Relaxed crystal structures

Zr6C5N (C2/m), relaxed in r2SCAN:
{"group": "C2/m", "cell": {"a": 5.745, "b": 9.954, "c": 5.745, "beta": 109.45}, "sites": [["Zr", "4i", 0.2503, 0, 0.7507], ["Zr", "8j", 0.2499, 0.1667, 0.2497], ["C", "2a", 0, 0, 0], ["C", "4g", 0, 0.333, 0], ["C", "4h", 0, 0.1671, 0.5], ["N", "2d", 0, 0.5, 0.5]]}

Be8BC3 (Pm-3m), relaxed in r2SCAN:
{"group": "Pm-3m", "cell": {"a": 4.384}, "sites": [["B", "1a", 0, 0, 0], ["C", "3c", 0, 0.5, 0.5], ["Be", "8g", 0.2508, 0.2508, 0.2508]]}

Na2B3C3 (P63/mcm), relaxed in r2SCAN:
{"group": "P6_3/mcm", "cell": {"a": 4.73, "c": 8.653}, "sites": [["Na", "4d", "1/3", "2/3", 0], ["B", "6g", 0.3303, 0, 0.25], ["C", "6g", 0.6652, 0, 0.25]]}

ScBe2C2 (P-3m1), relaxed in r2SCAN:
{"group": "P-3m1", "cell": {"a": 3.147, "c": 5.311}, "sites": [["Sc", "1a", 0, 0, 0], ["C", "2d", "1/3", "2/3", 0.2737], ["Be", "2d", "1/3", "2/3", 0.6183]]}

ScBe6C4 (R-3m), relaxed in r2SCAN:
{"group": "R-3m", "cell": {"a": 3.1, "c": 30.984}, "sites": [["Sc", "3a", 0, 0, 0], ["C", "6c", 0, 0, 0.3806], ["C", "6c", 0, 0, 0.2065], ["Be", "6c", 0, 0, 0.2689], ["Be", "6c", 0, 0, 0.4386], ["Be", "6c", 0, 0, 0.1464]]}

BaBC7 (Amm2), relaxed in r2SCAN:
{"group": "Amm2", "cell": {"a": 5.309, "b": 5.056, "c": 8.775}, "sites": [["Ba", "2a", 0, 0, 0.003], ["B", "2b", 0.5, 0, 0.1836], ["C", "2b", 0.5, 0, 0.3536], ["C", "2b", 0.5, 0, 0.681], ["C", "2b", 0.5, 0, 0.8489], ["C", "4e", 0.5, 0.2553, 0.0975], ["C", "4e", 0.5, 0.2528, 0.9337]]}

Li2BC9 (Amm2), relaxed in r2SCAN:
{"group": "Amm2", "cell": {"a": 3.708, "b": 12.657, "c": 4.363}, "sites": [["Li", "4d", 0, 0.1131, 0], ["B", "2b", 0.5, 0, 0.1627], ["C", "2b", 0.5, 0, 0.815], ["C", "4e", 0.5, 0.2019, 0.1635], ["C", "4e", 0.5, 0.199, 0.8313], ["C", "4e", 0.5, 0.3987, 0.1595], ["C", "4e", 0.5, 0.3953, 0.8308]]}

Li3B2C6 (P6/mmm), relaxed in r2SCAN:
{"group": "P6/mmm", "cell": {"a": 5.239, "c": 3.561}, "sites": [["Li", "3f", 0.5, 0, 0], ["B", "2d", "1/3", "2/3", 0.5], ["C", "6m", 0.1613, 0.3226, 0.5]]}

Li2BC5 (Cmcm), relaxed in r2SCAN:
{"group": "Cmcm", "cell": {"a": 7.758, "b": 4.462, "c": 7.13}, "sites": [["Li", "8e", 0.3297, 0, 0], ["B", "4c", 0, 0.3222, 0.25], ["C", "4c", 0, 0.6672, 0.25], ["C", "8g", 0.1722, 0.1522, 0.25], ["C", "8g", 0.166, 0.8246, 0.25]]}

Li3B2C6 (Fmm2), relaxed in PBEsol:
{"group": "Fmm2", "cell": {"a": 5.25, "b": 9.067, "c": 7.07}, "sites": [["Li", "4a", 0, 0, 0.254], ["Li", "8b", 0.25, 0.25, 0.2513], ["B", "8c", 0, 0.3343, 0.0029], ["C", "8c", 0, 0.1617, 0.9995], ["C", "16e", 0.2423, 0.0808, 1.0001]]}

Li4B3C5 (Pmm2), relaxed in r2SCAN:
{"group": "Pmm2", "cell": {"a": 2.69, "b": 7.001, "c": 4.675}, "sites": [["Li", "2g", 0, 0.2427, 0], ["Li", "2h", 0.5, 0.2412, 0.4992], ["B", "1a", 0, 0, 0.3338], ["B", "1c", 0.5, 0, 0.8332], ["C", "1a", 0, 0, 0.6668], ["C", "1c", 0.5, 0, 0.1668], ["C", "1d", 0.5, 0.5, 0.1664], ["C", "1b", 0, 0.5, 0.3304], ["B", "1b", 0, 0.5, 0.6715], ["C", "1d", 0.5, 0.5, 0.8414]]}

Li4B3C5 (Pmm2), relaxed in PBEsol:
{"group": "Pmm2", "cell": {"a": 2.688, "b": 6.955, "c": 4.672}, "sites": [["Li", "2g", 0, 0.2413, 0], ["Li", "2h", 0.5, 0.2404, 0.5005], ["B", "1a", 0, 0, 0.3346], ["B", "1c", 0.5, 0, 0.834], ["C", "1a", 0, 0, 0.6675], ["C", "1c", 0.5, 0, 0.1675], ["C", "1d", 0.5, 0.5, 0.1668], ["C", "1b", 0, 0.5, 0.33], ["B", "1b", 0, 0.5, 0.6718], ["C", "1d", 0.5, 0.5, 0.8429]]}

Li4B3C9 (Amm2), relaxed in r2SCAN:
{"group": "Amm2", "cell": {"a": 7.212, "b": 7.826, "c": 4.518}, "sites": [["Li", "8f", 0.2594, 0.3338, 0], ["B", "2a", 0, 0, 0.3141], ["C", "2a", 0, 0, 0.6594], ["C", "4d", 0, 0.1727, 0.1432], ["C", "4d", 0, 0.1666, 0.8168], ["B", "4e", 0.5, 0.1654, 0.1582], ["C", "2b", 0.5, 0, 0.6609], ["C", "2b", 0.5, 0, 0.3407], ["C", "4e", 0.5, 0.1617, 0.8192]]}

Li4B3C5 (P63/mmc), relaxed in r2SCAN:
{"group": "P6_3/mmc", "cell": {"a": 5.389, "c": 6.972}, "sites": [["Li", "2a", 0, 0, 0], ["Li", "6g", 0.5, 0, 0], ["C", "2c", "1/3", "2/3", 0.25], ["C", "2d", "1/3", "2/3", 0.75], ["C", "6h", 0.1699, 0.3398, 0.25], ["B", "6h", 0.8322, 0.6644, 0.25]]}

Li4B3C5 (P-6m2), relaxed in r2SCAN:
{"group": "P-6m2", "cell": {"a": 5.39, "c": 7.013}, "sites": [["Li", "2g", 0, 0, 0.2409], ["Li", "6n", 0.4999, 0.5001, 0.2418], ["B", "3j", 0.1669, 0.8331, 0], ["B", "1e", "2/3", "1/3", 0], ["C", "3j", 0.8333, 0.1667, 0], ["C", "1c", "1/3", "2/3", 0], ["B", "1d", "1/3", "2/3", 0.5], ["B", "1f", "2/3", "1/3", 0.5], ["C", "3k", 0.1625, 0.8375, 0.5], ["C", "3k", 0.8373, 0.1627, 0.5]]}

Li4B3C5 (Cmm2), relaxed in r2SCAN:
{"group": "Cmm2", "cell": {"a": 5.388, "b": 6.991, "c": 4.667}, "sites": [["Li", "4c", 0.25, 0.25, 0], ["Li", "4e", 0, 0.2467, 0.498], ["B", "2a", 0, 0, 0.1618], ["B", "4d", 0.2536, 0, 0.6671], ["C", "2a", 0, 0, 0.8257], ["C", "2b", 0, 0.5, 0.1652], ["C", "2b", 0, 0.5, 0.8449], ["C", "4d", 0.2579, 0, 0.3285]]}
